Relaxed structures from a DFT study of the aqueous equilibrium [Sn(H2O)5]²⁺ + C2H4NO2⁻ ⇌ [Sn(C2H4NO2)(H2O)2]⁺ + 3 H2O; ligand, in any protonation state: glycinate

They can include metastable forms and fragments. Learned potentials proposed many of the starting structures.

A dissolved species (2 C, 10 H, 1 N, 5 O and 1 Sn atoms, charge +1, singlet), relaxed in B3LYP-D4 in a continuum of water:
19
pbc="F F F"
Sn 1.456 0.071 0.09
N -0.841 -0.181 0.358
C -1.563 -0.16 -0.926
C -0.752 0.482 -2.054
O 0.51 0.657 -1.844
O -1.321 0.77 -3.113
H -1.137 0.598 0.953
H -1.046 -1.038 0.878
H -2.524 0.366 -0.837
H -1.775 -1.193 -1.24
O 0.711 2.398 0.652
O 0.966 -2.364 -0.673
O 0.893 -0.067 2.774
H 0.546 -0.938 3.026
H 1.344 2.867 1.22
H 0.393 -2.422 -1.456
H 0.626 2.949 -0.145
H 1.723 0.016 3.27
H 1.788 -2.811 -0.933

A dissolved species (2 C, 8 H, 1 N, 4 O and 1 Sn atoms, charge +1, singlet), relaxed in B3LYP-D4 in a continuum of water:
16
pbc="F F F"
Sn 0.138 0.926 -1.409
N -0.233 0.516 0.855
C -1.563 -0.068 1.101
C -2.143 -0.754 -0.138
O -1.593 -0.472 -1.273
O -3.118 -1.502 -0.011
H 0.506 -0.134 1.144
H -0.096 1.369 1.405
H -1.539 -0.788 1.931
H -2.264 0.736 1.373
O 2.511 1.293 -0.377
O 1.221 -1.141 -1.347
H 0.692 -1.868 -1.72
H 2.725 0.83 0.45
H 2.671 2.232 -0.187
H 2.084 -1.174 -1.796

A dissolved species (2 C, 10 H, 1 N, 5 O and 1 Sn atoms, charge +1, singlet), relaxed in B3LYP-D4 in a continuum of water:
19
pbc="F F F"
Sn 1.045 -1.702 -0.325
N -2.288 0.355 -0.567
C -1.499 1.534 -1.002
C -0.085 1.116 -1.393
O 0.078 -0.104 -1.742
O 0.826 1.962 -1.321
H -2.489 -0.275 -1.353
H -1.726 -0.195 0.149
H -1.457 2.249 -0.172
H -1.997 2.014 -1.858
O 2.48 0.17 -0.049
O 2.273 -2.093 1.923
O -0.403 -0.864 0.944
H -3.186 0.641 -0.158
H 2.63 0.422 0.878
H 2.088 0.962 -0.495
H 2.479 -3.032 2.061
H 1.719 -1.845 2.682
H -0.488 -1.314 1.798

A dissolved species (2 C, 8 H, 1 N, 4 O and 1 Sn atoms, charge +1, singlet), relaxed in B3LYP-D4 in a continuum of water:
16
pbc="F F F"
Sn 2.684 -1.356 -0.741
N -2.076 1.613 0.277
C -0.924 1.419 -0.638
C 0.031 0.359 -0.112
O 1.043 0.15 -0.863
O -0.218 -0.209 0.967
H -2.71 2.34 -0.083
H -2.625 0.749 0.388
H -0.394 2.375 -0.743
H -1.306 1.119 -1.623
O 1.889 -1.709 1.43
O 1.245 -2.714 -1.342
H -1.772 1.902 1.217
H 1.033 -1.186 1.443
H 2.456 -1.328 2.122
H 1.642 -3.524 -1.699

A dissolved species with 12 outer waters (2 C, 32 H, 1 N, 16 O and 1 Sn atoms, charge +1, singlet), relaxed in B3LYP-D4 in a continuum of water:
52
pbc="F F F"
Sn -0.288 0.9 -1.227
N -1.201 1.585 0.77
C -2.645 1.823 0.671
C -3.313 0.869 -0.313
O -2.549 0.297 -1.174
O -4.545 0.708 -0.254
H -1.033 0.836 1.462
H -0.718 2.443 1.079
H -3.141 1.731 1.647
H -2.824 2.845 0.3
O 1.674 0.951 0.259
O -0.094 -1.197 -0.503
H -0.675 -1.923 -0.873
H 1.657 0.348 1.047
H 1.966 1.843 0.584
H 0.792 -1.613 -0.326
O -1.599 -3.213 -1.316
H -1.152 -3.904 -1.828
H -2.31 -2.838 -1.898
O -1.226 -0.712 2.639
H -0.273 -0.913 2.533
H -1.71 -1.397 2.124
O 3.612 0.67 -1.666
H 3.133 0.618 -2.509
H 2.903 0.692 -0.975
O 4.337 3.321 -1.176
H 4.137 2.397 -1.459
H 4.092 3.878 -1.93
O -3.546 -1.838 -2.549
H -3.234 -0.98 -2.167
H -3.608 -1.706 -3.507
O -2.707 -2.672 1.262
H -3.579 -2.413 0.882
H -2.218 -2.994 0.479
O 0.009 4.234 1.178
H -0.089 4.684 2.03
H 0.969 4.034 1.105
O 1.569 -0.888 2.26
H 1.875 -1.609 1.659
H 2.195 -0.865 2.999
O 2.633 3.394 0.933
H 3.169 3.421 1.74
H 3.273 3.475 0.177
O 4.447 -1.894 -1.109
H 5.224 -1.86 -0.529
H 4.254 -0.952 -1.339
O -5.082 -2.015 -0.11
H -5.018 -1.034 -0.128
H -4.75 -2.254 -0.996
O 2.155 -2.51 0.172
H 2.029 -3.471 0.156
H 3.023 -2.334 -0.283

A dissolved species with 12 outer waters (2 C, 32 H, 1 N, 16 O and 1 Sn atoms, charge +1, singlet), relaxed in B3LYP-D4 in a continuum of water:
52
pbc="F F F"
Sn 3.57 -0.709 -2.487
N -1.282 1.725 -1.026
C -0.39 1.519 -2.182
C 0.967 0.993 -1.744
O 1.678 0.472 -2.668
O 1.317 1.129 -0.554
H -2.172 2.214 -1.296
H -1.571 0.791 -0.642
H -0.234 2.475 -2.704
H -0.865 0.818 -2.879
O 3.919 0.582 -0.646
O 2.505 -2.076 -1.301
H -0.821 2.262 -0.283
H 3.004 0.853 -0.369
H 4.346 0.111 0.133
H 2.785 -2.993 -1.527
O -0.163 -2.274 -1.697
H 0.814 -2.168 -1.532
H -0.32 -3.229 -1.665
O 2.584 -2.074 1.353
H 2.44 -2.983 1.655
H 2.535 -2.102 0.35
O 0.34 2.317 3.149
H 0.62 1.454 2.767
H 0.81 2.984 2.627
O -4.404 -0.039 -1.735
H -3.625 -0.412 -1.255
H -5.179 -0.385 -1.269
O -2.119 -0.856 -0.45
H -1.394 -1.405 -0.844
H -2.079 -0.984 0.526
O -1.821 -0.791 2.257
H -1.936 -1.494 2.914
H -0.842 -0.627 2.189
O 0.755 -0.105 1.855
H 0.803 0.308 0.966
H 1.408 -0.845 1.803
O 4.952 -0.766 1.389
H 4.142 -1.316 1.539
H 5.055 -0.231 2.191
O -3.857 2.682 -1.531
H -4.178 1.752 -1.602
H -4.025 2.939 -0.592
O -4.163 3.334 1.136
H -3.487 2.847 1.673
H -4.001 4.272 1.318
O 3.327 -4.676 -1.964
H 3.852 -5.081 -1.255
H 2.584 -5.286 -2.091
O -2.393 1.925 2.66
H -2.335 0.952 2.539
H -1.458 2.195 2.805

A dissolved species with 12 outer waters (2 C, 34 H, 1 N, 17 O and 1 Sn atoms, charge +1, singlet), relaxed in B3LYP-D4 in a continuum of water:
55
pbc="F F F"
Sn 1.65 -1.197 -1.53
N -2.193 0.108 -2.013
C -1.643 1.468 -2.203
C -0.158 1.435 -2.552
O 0.317 0.373 -3.064
O 0.529 2.449 -2.279
H -2.242 -0.414 -2.903
H -1.559 -0.433 -1.371
H -1.783 2.033 -1.274
H -2.195 1.978 -3.006
O 2.454 0.891 -1.095
O 2.658 -1.509 0.661
O -0.167 -0.953 -0.457
H -3.145 0.162 -1.585
H 2.593 1.242 -0.159
H 1.945 1.589 -1.573
H 2.636 -2.473 0.908
H 2.214 -1.014 1.4
H -0.324 -1.715 0.123
O 5.535 1.696 1.479
H 5.531 0.824 1.009
H 6.033 2.295 0.901
O -4.596 0.38 -0.57
H -4.179 0.706 0.279
H -5.231 1.062 -0.838
O -0.69 0.97 1.332
H -0.345 1.835 1.003
H -0.507 0.318 0.601
O -1.35 -1.265 -4.539
H -1.153 -2.193 -4.344
H -0.636 -0.755 -4.094
O 1.483 -0.011 2.598
H 0.603 0.332 2.287
H 1.383 -0.254 3.531
O 5.308 -0.761 0.282
H 5.415 -0.708 -0.68
H 4.366 -1.02 0.416
O -3.405 0.995 1.75
H -3.598 0.144 2.207
H -2.426 0.998 1.606
O -4.171 -1.47 2.812
H -4.622 -1.78 1.988
H -3.437 -2.089 2.945
O 0.47 3.31 0.407
H 1.364 3.03 0.692
H 0.448 3.121 -0.556
O 2.627 -4.151 1.187
H 1.744 -4.473 1.427
H 3.195 -4.418 1.928
O -5.491 -2.021 0.449
H -5.134 -2.741 -0.093
H -5.227 -1.191 -0.016
O 2.827 1.974 1.274
H 2.468 1.318 1.913
H 3.81 1.972 1.398

A dissolved species with 12 outer waters (2 C, 34 H, 1 N, 17 O and 1 Sn atoms, charge +1, singlet), relaxed in B3LYP-D4 in a continuum of water:
55
pbc="F F F"
Sn 0.077 0.665 -0.12
N -0.038 0.006 2.105
C -1.264 -0.746 2.419
C -1.986 -1.269 1.181
O -1.695 -0.71 0.059
O -2.829 -2.172 1.294
H 0.777 -0.592 2.284
H 0.038 0.821 2.734
H -1.052 -1.592 3.089
H -1.979 -0.085 2.934
O 2.29 1.964 1.011
O 1.221 -1.662 -0.234
H 0.724 -2.163 -0.929
H 2.821 1.275 1.475
H 2.733 2.074 0.141
H 2.117 -1.457 -0.592
O -1.537 2.327 0.838
H -0.965 3.072 1.127
H -2.063 2.632 0.054
O 0.52 3.842 1.884
H 1.266 3.276 1.569
H 0.836 4.757 1.863
O -4.519 -2.13 -2.806
H -4.421 -2.337 -3.748
H -4.042 -1.273 -2.681
O 3.399 1.907 -1.551
H 2.741 2.08 -2.244
H 4.178 2.428 -1.804
O -3.017 0.113 -2.206
H -2.227 -0.048 -2.78
H -2.72 -0.249 -1.34
O 2.01 -2.298 2.384
H 2.731 -1.633 2.354
H 1.682 -2.301 1.46
O -2.781 -3.562 -1.159
H -2.878 -3.089 -0.301
H -3.423 -3.117 -1.761
O -0.148 2.262 4.039
H 0.11 2.947 3.379
H 0.577 2.25 4.681
O 3.735 -0.737 -0.83
H 3.674 0.174 -1.203
H 4.413 -1.197 -1.347
O -3.019 2.765 -1.402
H -3.026 1.845 -1.767
H -2.584 3.303 -2.081
O 3.803 -0.196 1.866
H 3.946 -0.448 0.921
H 4.687 -0.067 2.242
O -0.346 -2.877 -2.111
H -1.236 -3.157 -1.755
H 0.002 -3.647 -2.585
O -0.742 -0.581 -3.594
H -0.553 -1.412 -3.093
H -0.017 0.02 -3.362
